Relaxed crystal structures

V2SBr4 (C2/c), relaxed in r2SCAN+U+rVV10:
{"group": "C2/c", "cell": {"a": 11.475, "b": 11.512, "c": 6.232, "beta": 99.34}, "sites": [["V", "8f", 0.1274, 0.9183, 0.1159], ["S", "4e", 0, 0.057, 0.25], ["Br", "4e", 0, 0.7617, 0.25], ["Br", "8f", 0.2563, 0.0703, 0.9922], ["Br", "4d", 0.25, 0.25, 0.5]]}

V2OBr4 (C2/c), relaxed in r2SCAN+U+rVV10:
{"group": "C2/c", "cell": {"a": 10.484, "b": 12.143, "c": 5.652, "beta": 110.66}, "sites": [["V", "8f", 0.1185, 0.9213, 0.094], ["O", "4e", 0, 0.0263, 0.25], ["Br", "4e", 0, 0.7765, 0.25], ["Br", "8f", 0.2874, 0.0605, 0.0298], ["Br", "4d", 0.25, 0.25, 0.5]]}

VBr3 (R-3c), relaxed in r2SCAN+U+rVV10:
{"group": "R-3c", "cell": {"a": 6.376, "c": 17.177}, "sites": [["V", "6b", 0, 0, 0], ["Br", "18e", 0.6625, 0, 0.25]]}

Tl3V2Br9 (P-3m1), relaxed in r2SCAN+U+rVV10:
{"group": "P-3m1", "cell": {"a": 7.254, "c": 8.919}, "sites": [["Tl", "1a", 0, 0, 0], ["Tl", "2d", "1/3", "2/3", 0.6466], ["V", "2d", "1/3", "2/3", 0.182], ["Br", "3e", 0.5, 0, 0], ["Br", "6i", 0.1686, 0.3372, 0.3283]]}

CuVBr4 (P2/c), relaxed in r2SCAN+U+rVV10:
{"group": "P2/c", "cell": {"a": 6.39, "b": 7.573, "c": 6.481, "beta": 101.95}, "sites": [["Cu", "2e", 0, 0.1393, 0.25], ["V", "2f", 0.5, 0.3745, 0.25], ["Br", "4g", 0.2572, 0.1372, 0.05], ["Br", "4g", 0.2725, 0.3849, 0.5361]]}

CuVBr4 (P-1), relaxed in r2SCAN+U+rVV10:
{"group": "P-1", "cell": {"a": 6.588, "b": 7.468, "c": 6.552, "alpha": 88.81, "beta": 68.2, "gamma": 90.11}, "sites": [["V", "2i", 0.2371, 0.1297, 0.006], ["Cu", "2i", 0.6453, 0.3608, 0.3452], ["Br", "2i", -0.0001, 0.877, 0.2277], ["Br", "2i", 0.4856, 0.1019, 0.243], ["Br", "2i", 0.0282, 0.3679, 0.2468], ["Br", "2i", 0.4981, 0.6335, 0.2457]]}

CuVBr4 (Cmcm), relaxed in r2SCAN+U+rVV10:
{"group": "Cmcm", "cell": {"a": 7.268, "b": 10.489, "c": 7.713}, "sites": [["V", "4a", 0, 0, 0], ["Cu", "4c", 0, 0.3434, 0.25], ["Br", "8f", 0, 0.2368, -0.0162], ["Br", "8g", 0.2565, 0.5062, 0.25]]}

CuVBr4 (Cmcm), relaxed in r2SCAN+rVV10:
{"group": "Cmcm", "cell": {"a": 7.248, "b": 10.486, "c": 7.687}, "sites": [["V", "4a", 0, 0, 0], ["Cu", "4c", 0, 0.3438, 0.25], ["Br", "8f", 0, 0.2359, -0.0163], ["Br", "8g", 0.2568, 0.5065, 0.25]]}

VOBr2 (Imm2), relaxed in HSE06+D3:
{"group": "Imm2", "cell": {"a": 3.567, "b": 12.456, "c": 3.72}, "sites": [["V", "2a", 0, 0, 0.068], ["O", "2a", 0, 0, 0.4992], ["Br", "4d", 0.5, 0.1406, -0.0089]]}
